Relaxed structures: amorphous Ca70Mg20Cu10

A learned potential made each cell by melting and quenching, and DFT then relaxed it at 0 K.

A cell of the glass, with its volume free (70 Ca, 10 Cu and 20 Mg atoms), relaxed in r2SCAN:
100
Lattice="15.2415 0 0 0 15.2415 0 0 0 15.2415" pbc="T T T"
Ca 5.866 1.271 0.021
Mg 3.31 3.6 0.016
Mg 7.745 7.012 0.01
Ca 7.439 10.988 0.031
Ca 2.808 14.229 0.04
Ca 9.317 3.273 0.212
Cu 5.784 13.507 0.333
Ca 15.215 1.952 0.613
Mg 10.713 6.678 0.632
Ca 4.382 7.441 0.604
Ca 13.429 8.636 0.598
Ca 0.838 5.884 0.797
Mg 6.09 4.593 1.036
Ca 11.098 11.444 1.02
Ca 11.732 0.287 1.162
Cu 9.305 8.905 1.501
Ca 14.613 13.293 1.629
Ca 1.453 9.997 2.023
Ca 7.974 14.256 2.28
Cu 5.055 14.807 2.271
Mg 6.874 8.678 2.511
Ca 4.768 11.835 2.596
Ca 12.529 4.586 2.935
Ca 2.694 1.124 3.15
Ca 8.663 5.569 3.089
Cu 5.937 6.303 3.119
Ca 3.536 4.732 3.202
Ca 6.366 2.262 3.474
Mg 13.616 10.68 3.608
Ca 11.273 8.186 3.743
Mg 0.488 3.675 3.791
Ca 8.835 10.983 3.758
Ca 9.979 1.814 4.133
Ca 13.939 0.884 4.242
Ca 0.035 7.085 4.195
Ca 4.088 8.181 4.433
Ca 11.608 13.36 4.474
Ca 1.414 13.075 4.859
Ca 5.08 14.574 5.39
Cu 11.488 10.617 5.568
Cu 12.787 6.512 5.826
Ca 7.773 8.081 5.76
Mg 8.446 13.801 5.77
Ca 6.127 5.088 5.945
Mg 13.681 9.065 6.101
Mg 4.199 2.434 6.178
Ca 5.886 11.168 6.25
Ca 13.693 3.831 6.544
Cu 9.13 10.644 6.473
Mg 13.934 11.842 6.534
Ca 2.287 5.159 6.606
Ca 10.218 4.771 6.652
Ca 1.738 9.879 6.857
Ca 1.248 1.338 6.977
Mg 13.73 14.609 7.278
Ca 10.743 0.7 7.48
Ca 7.369 1.887 7.491
Ca 10.966 8.287 7.454
Ca 10.88 12.235 8.042
Ca 14.85 6.967 8.291
Ca 4.533 7.736 8.598
Ca 1.028 13.055 8.901
Ca 7.911 9.878 9.003
Ca 7.517 13.705 8.979
Ca 4.095 0.075 9.138
Ca 4.859 3.846 9.411
Ca 8.005 6.068 9.484
Ca 13.307 1.752 9.579
Ca 13.682 10.113 9.576
Ca 4.56 11.447 9.741
Ca 1.063 3.896 10.037
Ca 12.343 5.24 10.345
Ca 13.05 13.474 10.732
Mg 10.078 14.963 10.68
Ca 9.571 2.992 10.873
Ca 1.86 9.627 10.916
Ca 10.703 8.336 11.033
Mg 6.858 1.195 11.149
Mg 2.637 13.306 11.82
Cu 14.096 3.314 11.892
Ca 9.555 11.771 11.905
Ca 0.414 0.569 12.2
Ca 3.265 6.223 12.338
Ca 6.586 8.525 12.3
Ca 3.696 1.862 12.398
Ca 14.676 7.321 12.427
Ca 5.834 13.522 12.596
Ca 6.564 4.438 12.948
Mg 12.5 10.267 12.939
Ca 12.208 1.335 12.995
Mg 9.738 5.87 12.984
Mg 0.902 3.988 13.306
Cu 11.956 7.485 13.506
Ca 0.017 11.983 13.46
Mg 12.011 13.314 13.769
Ca 8.908 14.906 13.882
Ca 3.755 10.746 14.041
Mg 9.878 9.006 14.144
Ca 12.808 4.719 14.2
Cu 14.093 14.736 14.436

A cell of the glass, with its volume free (70 Ca, 10 Cu and 20 Mg atoms), relaxed in r2SCAN:
100
Lattice="15.2136 0 0 0 15.2136 0 0 0 15.2136" pbc="T T T"
Ca 0.403 11.039 0.038
Mg 11.613 7.52 0.188
Ca 12.556 12.905 0.346
Ca 3.677 12.702 0.392
Mg 9.486 14.225 0.486
Cu 12.918 9.831 0.742
Ca 13.425 4.212 0.886
Ca 5.935 6.934 0.858
Mg 2.802 8.722 1.139
Cu 12.969 0.558 1.248
Ca 6.368 0.343 1.344
Mg 6.968 3.702 1.571
Ca 2.302 5.324 1.593
Ca 10.163 2.094 1.849
Cu 7.874 9.169 1.887
Ca 2.739 1.738 1.984
Ca 9.268 6.498 2.524
Ca 0.356 13.952 2.468
Ca 7.748 12.151 2.567
Ca 10.716 9.94 2.743
Ca 13.848 7.786 2.918
Mg 1.597 10.819 3.238
Mg 13.701 11.148 3.185
Ca 4.972 9.832 3.391
Ca 11.519 14.238 3.411
Ca 13.918 1.753 3.678
Ca 4.231 13.673 3.848
Mg 15.141 4.826 3.999
Ca 5.54 5.883 4.146
Mg 8.392 3.594 4.253
Ca 5.414 2.193 4.366
Ca 1.971 7.65 4.593
Mg 7.986 9.052 4.592
Cu 10.474 1.913 4.696
Ca 11.774 4.581 4.682
Ca 8.282 15.129 4.847
Mg 2.634 3.939 4.87
Ca 1.913 0.553 5.611
Mg 14.614 9.632 6.021
Ca 14.255 13.031 6.015
Ca 11.487 8.334 6.108
Ca 10.502 11.903 6.151
Ca 2.448 11.434 6.401
Ca 6.295 12.019 6.429
Ca 8.505 6.101 6.477
Mg 14.476 6.504 6.499
Ca 11.962 0.902 6.856
Ca 4.685 8.245 7.004
Ca 0.018 3.116 7.115
Ca 8.639 2.564 7.348
Mg 2.199 5.627 7.343
Ca 5.129 4.206 7.409
Ca 5.137 0.245 7.541
Cu 12.764 10.74 7.711
Ca 8.039 9.403 7.918
Mg 1.385 8.329 8.234
Ca 12.161 4.478 8.318
Ca 8.664 13.984 8.76
Ca 1.508 14.324 9.172
Mg 6.521 6.641 9.254
Ca 12.47 13.575 9.265
Ca 13.117 7.916 9.363
Ca 15.117 10.986 9.494
Mg 0.178 5.335 9.751
Ca 3.92 10.873 9.769
Ca 10.688 10.512 9.863
Ca 2.754 2.492 9.967
Ca 9.387 5.529 10.189
Cu 8.334 8.249 10.386
Ca 3.407 6.362 10.481
Ca 10.388 1.798 10.557
Ca 14.236 1.831 10.662
Ca 6.468 3.147 10.662
Ca 5.593 14.251 10.999
Mg 0.621 8.122 11.404
Ca 7.29 10.843 11.407
Cu 1.357 0.42 11.855
Ca 12.779 5.222 12.303
Cu 0.601 10.788 12.308
Mg 2.359 12.937 12.266
Ca 14.422 13.534 12.34
Ca 10.117 13.472 12.354
Ca 6.567 7.138 12.516
Ca 10.099 8.055 12.534
Ca 13.069 10.05 12.843
Cu 4.866 12.06 12.784
Ca 1.225 4.07 13.049
Ca 3.124 9.718 13.031
Ca 3.718 0.574 13.525
Ca 7.932 1.316 13.537
Ca 11.848 1.319 13.911
Mg 3.235 6.697 13.895
Ca 4.969 3.858 14.126
Mg 6.913 13.272 14.073
Ca 9.213 4.863 14.253
Ca 15.119 7.478 14.622
Ca 0.163 0.898 14.658
Ca 9.674 10.694 14.791
Ca 6.147 10.13 14.892
Cu 8.634 7.906 15.131

A cell of the glass, with its volume free (70 Ca, 10 Cu and 20 Mg atoms), relaxed in r2SCAN:
100
Lattice="15.2272 0 0 0 15.2272 0 0 0 15.2272" pbc="T T T"
Ca 6.436 1.57 0.136
Mg 0.49 3.89 0.102
Ca 4.042 4.774 0.111
Ca 12.407 4.641 0.343
Mg 7.56 13.653 0.294
Ca 4.048 14.041 0.323
Cu 1.295 13.035 0.569
Ca 0.268 10.285 0.768
Ca 8.729 10.295 0.938
Ca 1.04 0.693 1.033
Mg 3.598 10.542 1.039
Cu 3.66 2.031 1.123
Mg 12.143 11.094 1.746
Ca 9.448 6.675 1.822
Ca 5.668 7.786 1.847
Ca 9.663 2.638 1.937
Ca 1.658 7.059 1.962
Ca 10.501 14.069 2.243
Ca 13.191 7.629 2.264
Cu 14.568 4.97 2.525
Ca 14.143 13.512 2.6
Ca 6.042 12.216 2.772
Ca 13.489 2.213 2.916
Mg 7.561 0.164 3.169
Ca 2.015 3.623 3.325
Ca 6.327 3.714 3.332
Ca 2.236 12.854 3.358
Ca 4.288 0.569 3.603
Cu 11.995 12.198 4.207
Ca 10.693 9.514 4.305
Ca 3.271 9.647 4.374
Ca 14.594 10.232 4.47
Ca 12.073 5.045 4.611
Mg 0.833 0.597 4.67
Mg 0.095 6.29 4.841
Ca 7.03 9.486 4.845
Ca 4.285 6.178 5.219
Ca 9.004 12.876 5.312
Ca 12.686 14.891 5.543
Ca 8.62 6.365 5.575
Ca 9.647 2.074 5.714
Mg 14.767 3.232 5.724
Mg 3.998 2.88 6.037
Mg 6.614 0.635 6.136
Cu 1.804 4.823 6.274
Ca 4.999 12.679 6.294
Mg 2.91 0.233 6.846
Ca 13.042 7.996 6.929
Ca 0.767 12.844 6.862
Cu 1.595 2.545 7.074
Ca 12.309 11.62 7.101
Cu 15.198 0.66 7.184
Ca 1.696 8.037 7.347
Ca 6.789 3.979 7.44
Ca 5.464 8.627 8.014
Ca 9.416 9.489 8.085
Ca 12.738 2.119 8.217
Ca 14.979 5.084 8.5
Ca 10.867 5.349 8.501
Ca 9.83 14.192 8.694
Mg 13.593 14.249 8.729
Ca 3.4 4.611 8.759
Mg 3.29 13.408 8.984
Mg 14.913 10.283 9.067
Ca 5.335 0.951 9.236
Ca 1.246 1.417 9.739
Ca 6.629 11.994 9.719
Ca 9.079 2.432 9.773
Ca 7.691 6.639 10.02
Ca 3.17 10.387 10.535
Mg 0.99 7.641 10.656
Ca 12.718 7.948 10.659
Ca 12.245 11.685 10.777
Mg 4.269 7.092 10.871
Cu 6.107 9.165 10.971
Ca 0.574 13.251 11.017
Ca 12.015 0.251 11.471
Ca 13.113 3.946 11.803
Ca 8.965 9.914 11.828
Ca 5.974 3.823 11.915
Ca 4.082 13.987 11.992
Ca 1.743 4.751 12.109
Mg 15.146 10.046 12.344
Ca 7.758 14.9 12.277
Mg 15.086 1.217 12.957
Ca 10.112 6.327 13.047
Ca 3.095 1.757 13.424
Ca 9.581 2.749 13.414
Ca 6.548 7.485 13.46
Ca 5.856 11.14 13.622
Mg 2.236 11.724 13.65
Ca 2.881 8.335 13.72
Cu 1.589 14.393 13.719
Ca 14.667 6.951 13.879
Ca 10.371 12.932 13.909
Ca 14.088 13.041 14.137
Ca 12.006 9.427 14.175
Cu 9.338 0.32 15.041
Ca 12.365 0.937 14.987
Mg 7.514 4.794 15.165

A cell of the glass, with its volume free (70 Ca, 10 Cu and 20 Mg atoms), relaxed in r2SCAN:
100
Lattice="15.2656 0 0 0 15.2656 0 0 0 15.2656" pbc="T T T"
Ca 14.574 12.885 0.029
Mg 2.416 5.232 0.238
Ca 2.325 10.108 0.286
Mg 8.321 5.072 0.497
Mg 7.03 13.997 0.542
Cu 0.867 7.51 0.649
Ca 6.725 10.522 0.58
Mg 11.201 3.48 0.73
Ca 10.462 9.902 0.657
Cu 9.494 12.729 0.881
Ca 8.221 1.8 1.202
Ca 14.166 1.844 1.255
Ca 3.87 13.137 2.1
Ca 2.528 2.138 2.196
Ca 11.543 6.591 2.187
Cu 9.242 14.698 2.272
Ca 3.257 7.366 2.565
Ca 14.695 9.422 2.638
Ca 5.495 4.409 2.833
Ca 7.811 7.691 2.753
Ca 11.828 13.006 2.79
Mg 11.201 1.257 2.962
Ca 0.318 5.468 3.169
Ca 0.363 14.232 3.304
Ca 8.108 12.297 3.355
Ca 5.842 0.541 3.477
Ca 9.142 4.06 3.786
Ca 4.979 10.048 3.891
Ca 10.834 9.724 4.38
Cu 3.026 15.113 4.375
Cu 3.892 2.162 4.729
Ca 12.778 3.726 4.829
Ca 9.042 0.1 5.168
Ca 0.819 1.909 5.51
Ca 2.224 12.133 5.465
Ca 3.165 4.665 5.818
Ca 13.282 7.469 5.832
Ca 12.829 15.103 5.78
Ca 1.802 8.322 5.892
Ca 5.499 13.102 5.947
Ca 5.937 6.983 6.026
Ca 13.885 11.218 6.098
Ca 6.484 3.032 6.429
Ca 7.899 10.349 6.428
Mg 10.582 12.505 6.373
Ca 9.68 6.686 6.454
Ca 3.741 0.625 7.188
Ca 10.166 2.897 7.3
Mg 4.577 9.929 7.261
Ca 0.199 5.317 7.717
Mg 10.989 9.592 7.982
Cu 3.437 12.958 8.087
Ca 0.612 14.194 8.091
Mg 12.281 5.279 8.231
Mg 10.626 14.991 8.237
Ca 7.137 14.964 8.469
Ca 13.448 1.96 8.946
Ca 1.829 10.566 8.933
Ca 3.742 6.722 9.279
Ca 7.405 8.616 9.425
Ca 12.9 12.465 9.425
Ca 7.901 5.167 9.596
Ca 9.248 12.16 9.635
Ca 13.849 8.59 9.693
Ca 1.867 2.797 9.864
Ca 5.502 11.824 9.87
Mg 8.692 1.886 10.043
Mg 10.606 6.954 9.968
Ca 5.434 2.773 10.325
Mg 10.999 3.749 10.607
Ca 3.229 14.591 10.688
Ca 13.981 5.165 11.22
Ca 10.999 15.251 11.428
Cu 5.852 7.039 11.534
Mg 4.118 9.183 11.625
Cu 8.432 7.243 11.765
Ca 10.549 9.494 11.89
Ca 14.705 15.188 12.06
Ca 0.942 11.586 12.188
Cu 3.551 1.822 12.278
Mg 3.878 4.994 12.267
Ca 6.576 0.014 12.438
Mg 7.032 9.581 12.475
Mg 12.48 12.287 12.668
Ca 1.484 7.342 12.814
Mg 7.141 5.193 12.881
Ca 9.194 2.678 13.215
Mg 12.686 2.681 13.253
Ca 10.85 5.988 13.306
Ca 1.158 3.037 13.432
Ca 4.734 12.104 13.427
Ca 8.946 12.464 13.38
Ca 13.739 9.165 14.164
Mg 8.404 7.808 14.432
Ca 2.633 15.035 14.369
Ca 5.114 2.905 14.549
Ca 5.1 7.303 14.543
Ca 14.171 5.445 15.073
Cu 11.645 12.249 15.073
Ca 11.175 15.124 15.114

A cell of the glass, with its volume free (70 Ca, 10 Cu and 20 Mg atoms), relaxed in r2SCAN:
100
Lattice="15.2741 0 0 0 15.2741 0 0 0 15.2741" pbc="T T T"
Ca 3.376 11.376 0.013
Ca 6.305 1.447 0.186
Ca 5.677 5.485 0.323
Ca 15.176 14.288 0.41
Ca 8.955 6.767 1.009
Ca 14.674 10.612 0.99
Ca 14.69 6.407 1.199
Mg 2.617 5.377 1.395
Ca 7.476 13.132 1.521
Ca 0.47 2.686 1.645
Ca 3.593 14.718 1.599
Ca 11.664 12.973 1.66
Ca 9.726 1.153 1.917
Ca 6.21 9.304 1.988
Ca 2.473 8.558 2.279
Ca 11.562 4.414 2.352
Ca 11.77 8.446 2.566
Mg 7.666 3.786 2.653
Cu 14.27 13.394 3.105
Ca 3.979 2.705 3.371
Ca 13.134 1.012 3.567
Mg 1.213 11.799 3.552
Mg 1.049 14.977 3.59
Ca 9.192 10.647 3.918
Ca 6.777 0.478 3.98
Ca 5.114 6.246 4.118
Ca 4.801 12.26 4.238
Ca 1.297 5.333 4.429
Cu 3.609 15.126 4.454
Ca 14.755 8.46 4.667
Ca 8.929 6.319 4.798
Ca 12.938 11.445 4.849
Mg 9.906 2.784 4.89
Ca 10.312 14.287 5.146
Mg 6.771 3.534 5.709
Ca 12.993 4.833 5.722
Ca 2.86 9.263 5.825
Mg 14.224 14.215 5.841
Mg 11.518 8.084 5.955
Cu 0.349 10.976 6.017
Ca 1.083 1.77 6.079
Ca 6.673 9.242 6.262
Ca 2.143 13.368 6.455
Ca 4.987 0.444 6.955
Mg 8.347 1.259 6.964
Ca 7.465 12.999 7.046
Ca 3.614 4.372 7.213
Mg 6.506 6.092 7.383
Ca 12.021 1.526 7.505
Cu 14.184 12.135 7.545
Ca 10.429 10.772 7.604
Mg 13.66 9.513 7.729
Ca 0.681 6.807 8.023
Mg 4.503 11.422 7.973
Mg 12.053 13.568 8.004
Ca 9.522 4.366 8.088
Cu 9.728 14.698 8.134
Mg 9.148 7.687 8.234
Ca 1.178 10.757 8.84
Ca 12.404 6.616 9.03
Cu 7.413 15.218 9.037
Ca 15.139 14.457 9.094
Ca 14.95 3.31 9.245
Ca 4.1 7.961 9.179
Ca 6.298 2.977 9.32
Ca 2.964 0.998 9.77
Mg 9.476 1.451 9.943
Ca 7.109 10.194 9.903
Mg 13.168 11.62 10.033
Mg 5.522 13.579 9.972
Cu 9.98 6.075 10.524
Ca 9.377 13.138 10.483
Ca 7.093 6.399 10.62
Ca 3.113 4.695 11.029
Cu 8.596 3.946 11.116
Ca 10.583 9.142 11.087
Ca 12.362 15.249 11.168
Ca 11.593 3.693 11.321
Ca 14.642 8.692 11.324
Ca 3.779 10.896 11.46
Ca 6.928 0.768 11.861
Cu 4.364 2.139 11.961
Cu 11.989 6.555 11.987
Ca 0.504 12.362 12.425
Ca 0.403 1.321 12.504
Mg 6.161 3.945 12.646
Ca 14.786 5.135 12.807
Mg 9.413 6.584 13.021
Ca 3.603 14.641 13.041
Ca 6.661 12.436 13.235
Ca 12.298 12.084 13.277
Ca 6.275 8.582 13.467
Ca 2.419 7.688 13.783
Ca 9.697 14.728 13.961
Ca 9.067 3.42 14.158
Ca 12.47 8.367 14.203
Ca 3.09 3.017 14.363
Mg 11.867 5.27 14.463
Ca 12.654 1.858 14.758
Ca 9.387 10.344 14.979

A cell of the glass, with its volume free (70 Ca, 10 Cu and 20 Mg atoms), relaxed in r2SCAN:
100
Lattice="15.2238 0 0 0 15.2238 0 0 0 15.2238" pbc="T T T"
Ca 3.617 13.673 0.318
Mg 15.045 13.896 0.344
Ca 6.234 1.43 0.436
Mg 10.125 0.513 0.798
Mg 9.001 6.675 0.784
Ca 13.592 11.046 0.828
Mg 9.298 3.421 0.989
Ca 7.628 13.216 0.985
Mg 3.102 10.154 1.127
Ca 0.066 4.341 1.169
Cu 12.73 14.992 1.547
Ca 3.068 6.952 1.655
Ca 6.211 4.95 1.788
Ca 6.497 8.867 2.201
Ca 11.984 5.888 2.438
Ca 10.729 9.281 2.487
Ca 10.969 12.989 2.501
Cu 13.998 13.32 2.779
Ca 0.123 0.802 2.901
Ca 15.113 8.28 3.031
Ca 1.398 12.183 3.177
Ca 11.773 2.171 3.25
Ca 5.154 12.043 3.28
Ca 3.005 3.704 3.435
Ca 8.054 0.814 3.601
Ca 8.803 4.762 4.042
Mg 8.365 11.428 4.031
Ca 4.036 0.202 4.191
Mg 3.417 9.32 4.197
Mg 13.3 11.188 4.154
Cu 12.83 14.872 4.159
Mg 5.267 6.624 4.797
Ca 14.706 4.582 4.894
Cu 10.776 10.847 4.962
Mg 5.942 3.294 5.083
Mg 2.086 6.794 5.068
Ca 8.584 8.129 5.273
Ca 12.313 8.36 5.739
Ca 10.642 13.787 5.843
Mg 6.029 10.098 5.857
Ca 14.675 13.531 6.112
Ca 0.589 9.972 6.236
Mg 3.421 11.774 6.184
Ca 6.688 13.728 6.402
Ca 1.271 1.733 6.456
Ca 11.392 4.955 6.511
Cu 12.454 11.378 6.682
Ca 12.688 1.347 6.856
Ca 8.956 2.213 6.945
Ca 3.244 4.66 7.316
Ca 9.273 10.924 7.421
Ca 7.078 5.6 7.705
Ca 0.043 6.838 7.823
Ca 3.873 8.374 7.947
Cu 7.103 8.837 7.945
Ca 5.456 1.738 8.094
Ca 3.124 14.291 8.15
Cu 12.481 6.572 8.466
Ca 12.869 9.609 8.942
Ca 9.766 7.6 8.98
Mg 15.066 0.139 9.227
Ca 14.297 3.65 9.182
Ca 5.843 11.593 9.189
Ca 12.248 13.204 9.278
Ca 0.735 11.785 9.437
Ca 8.732 14.842 9.537
Cu 5.722 14.512 9.832
Mg 7.721 3.063 10.146
Ca 10.714 4.21 10.207
Ca 2.276 2.253 10.413
Mg 1.838 5.911 10.381
Cu 8.084 5.702 10.653
Ca 5.039 5.094 10.801
Mg 12.326 1.101 10.865
Ca 6.568 8.375 10.945
Mg 0.612 8.767 10.874
Mg 3.365 10.154 10.937
Ca 9.447 11.046 11.052
Ca 13.264 6.743 11.155
Cu 14.821 1.635 11.645
Ca 3.412 13.599 11.672
Ca 5.493 1.43 11.99
Ca 14.667 13.997 12.212
Ca 12.904 10.357 12.452
Ca 9.775 7.432 12.639
Ca 7.129 13.521 12.591
Ca 0.18 4.307 12.76
Ca 9.429 1.468 12.879
Ca 2.932 7.639 13.155
Ca 7.643 4.537 13.365
Ca 1.281 11.043 13.63
Ca 11.171 13.452 13.789
Ca 5.299 10.613 13.861
Ca 1.671 1.178 14.063
Ca 11.659 4.715 14.117
Ca 3.754 4.214 14.28
Mg 6.162 7.306 14.34
Ca 13.183 1.469 14.435
Ca 14.484 7.592 14.605
Ca 9.006 10.223 14.711
